Relaxed structures: I4/mmm MoSi2(101) on P6/mmm YCo5(11-21)

3 cells of MoSi2(101) on 1 of YCo5(11-21), with [13-1] along [1-213]; the film is strained by +0.9% and −4.1% in the plane and +1.1% along its normal. The learned potential PET-MAD placed the film on the substrate, for up to three pairs of terminations. DFT then relaxed up to 6 Å on each side of the interface, with the rest of the substrate held and the rest of the film rigid, and the same atoms of each slab alone.

The interface (30 Co, 12 Mo, 24 Si and 6 Y atoms), relaxed in r2SCAN+rVV10:
72
Lattice="6.2718 0 0 -0.4797 6.2534 0 0 0 38.4" pbc="T T F"
Co 2.89 1.196 7.628
Co 0.72 2.238 7.628
Co 4.821 3.28 7.628
Y 0.48 5.365 7.628
Co 3.616 5.365 7.628
Co 2.65 3.354 8.668
Co 1.685 1.344 9.707
Y 4.821 1.344 9.707
Co 0.48 3.429 9.707
Co 4.581 4.471 9.707
Co 2.41 5.513 9.707
Co 0.24 5.587 10.747
Co 2.65 0.45 11.787
Co 0.48 1.492 11.787
Y 2.41 3.577 11.787
Co 5.546 3.577 11.787
Co 4.341 5.661 11.787
Co 4.581 1.566 12.826
Co 2.384 1.614 13.913
Co 0.232 2.701 13.875
Co 4.357 3.742 13.866
Y -0.007 5.832 13.855
Co 3.135 5.827 13.854
Co 2.163 3.792 14.918
Co 4.131 4.923 15.906
Co 1.965 6.001 15.894
Co 1.214 1.797 16.017
Y 4.376 1.836 15.972
Co 0.002 3.88 15.953
Co -0.166 6.045 16.974
Co 4.007 6.248 17.878
Co 4.856 3.98 17.981
Co 2.225 0.702 18.102
Y 1.921 4.024 18.078
Co 0.015 1.86 18.229
Co 4.037 1.997 19.043
Si 1.7 1.725 20.049
Si 5.81 3.759 20.007
Si 3.411 5.885 20.008
Mo 5.639 1.425 21.024
Mo 3.409 3.519 21
Mo 1.132 5.607 21.027
Si 3.285 1.137 21.948
Si 5.051 5.313 21.909
Si 1.045 3.232 21.952
Si 0.916 0.83 22.973
Si 4.935 2.927 22.95
Si 2.675 5.012 22.952
Mo 4.822 0.54 23.962
Mo 2.57 2.628 23.963
Mo 0.315 4.71 23.966
Si 2.457 0.244 24.958
Si 0.203 2.332 24.956
Si 4.226 4.416 24.951
Si 4.098 2.02 25.956
Si 1.848 4.104 25.956
Si -0.403 6.189 25.956
Mo 1.734 1.724 26.936
Mo 5.755 3.809 26.936
Mo 3.505 5.893 26.936
Si 5.651 1.438 27.955
Si 3.401 3.523 27.955
Si 1.15 5.607 27.955
Si 3.288 1.141 28.958
Si 1.038 3.225 28.958
Si 5.059 5.31 28.958
Mo 0.937 0.859 29.852
Mo 4.958 2.944 29.852
Mo 2.707 5.029 29.852
Si 4.846 0.564 30.821
Si 2.595 2.648 30.821
Si 0.345 4.733 30.821

The strained slab of I4/mmm MoSi2(101) alone (12 Mo and 24 Si atoms), relaxed in r2SCAN+rVV10:
36
Lattice="6.2718 0 0 -0.4797 6.2534 0 0 0 24" pbc="T T F"
Si 1.714 1.698 6.605
Si 5.735 3.782 6.604
Si 3.485 5.867 6.604
Mo 5.637 1.419 7.56
Mo 3.387 3.504 7.56
Mo 1.136 5.588 7.56
Si 3.29 1.142 8.464
Si 1.039 3.227 8.464
Si 5.061 5.311 8.464
Si 0.911 0.831 9.484
Si 4.932 2.916 9.484
Si 2.682 5 9.484
Mo 4.815 0.532 10.506
Mo 2.565 2.616 10.506
Mo 0.314 4.701 10.506
Si 2.448 0.234 11.49
Si 0.198 2.318 11.49
Si 4.219 4.403 11.49
Si 4.093 2.009 12.496
Si 1.842 4.094 12.496
Si -0.408 6.178 12.496
Mo 1.728 1.714 13.476
Mo 5.75 3.798 13.476
Mo 3.499 5.883 13.476
Si 5.646 1.428 14.495
Si 3.395 3.512 14.495
Si 1.144 5.597 14.495
Si 3.283 1.13 15.498
Si 1.032 3.215 15.498
Si 5.053 5.299 15.498
Mo 0.931 0.849 16.392
Mo 4.952 2.933 16.392
Mo 2.702 5.018 16.392
Si 4.84 0.553 17.361
Si 2.59 2.638 17.361
Si 0.339 4.722 17.361

The interface (30 Co, 12 Mo, 24 Si and 6 Y atoms), relaxed in r2SCAN+rVV10:
72
Lattice="6.2718 0 0 -0.4797 6.2534 0 0 0 38.4" pbc="T T F"
Co 2.65 3.354 7.163
Co 1.685 1.344 8.203
Y 4.821 1.344 8.203
Co 0.48 3.429 8.203
Co 4.581 4.471 8.203
Co 2.41 5.513 8.203
Co 0.24 5.587 9.243
Co 2.65 0.45 10.282
Co 0.48 1.492 10.282
Y 2.41 3.577 10.282
Co 5.546 3.577 10.282
Co 4.341 5.661 10.282
Co 4.581 1.566 11.322
Co 2.41 1.64 12.361
Co 0.24 2.682 12.361
Co 4.341 3.725 12.361
Y 0 5.809 12.361
Co 3.136 5.809 12.361
Co 2.17 3.799 13.401
Co 1.207 1.774 14.426
Y 4.333 1.8 14.434
Co -0.039 3.868 14.404
Co 4.113 4.92 14.441
Co 1.936 6 14.411
Co -0.276 5.995 15.486
Y 1.923 4.049 16.449
Co 2.148 0.937 16.511
Co -0.029 1.891 16.47
Co 3.871 6.128 16.547
Co 5.042 3.997 16.602
Co 4.174 2.034 17.556
Co 3.029 0.096 18.549
Co 2.071 2.308 18.537
Y -0.466 6.078 18.633
Co -0.163 2.794 18.674
Co 3.708 4.109 18.699
Si 1.347 1.577 20.524
Si 5.311 3.711 20.545
Si 3.24 5.644 20.548
Mo 5.287 1.3 21.473
Mo 3.028 3.343 21.504
Mo 0.822 5.439 21.473
Si 2.941 0.981 22.395
Si 0.677 3.079 22.408
Si 4.73 5.178 22.452
Si 0.568 0.69 23.402
Si 4.583 2.766 23.425
Si 2.334 4.853 23.427
Mo 4.471 0.39 24.438
Mo 2.219 2.472 24.435
Mo -0.029 4.558 24.438
Si 2.103 0.093 25.422
Si -0.145 2.174 25.424
Si 3.874 4.259 25.429
Si 3.749 1.867 26.429
Si 1.498 3.951 26.429
Si 5.52 6.036 26.429
Mo 1.384 1.571 27.408
Mo 5.405 3.656 27.408
Mo 3.155 5.74 27.408
Si 5.301 1.285 28.427
Si 3.051 3.37 28.427
Si 0.8 5.454 28.427
Si 2.939 0.988 29.43
Si 0.688 3.072 29.43
Si 4.709 5.157 29.43
Mo 0.587 0.707 30.325
Mo 4.608 2.791 30.325
Mo 2.358 4.876 30.325
Si 4.496 0.411 31.293
Si 2.246 2.495 31.293
Si -0.005 4.58 31.293
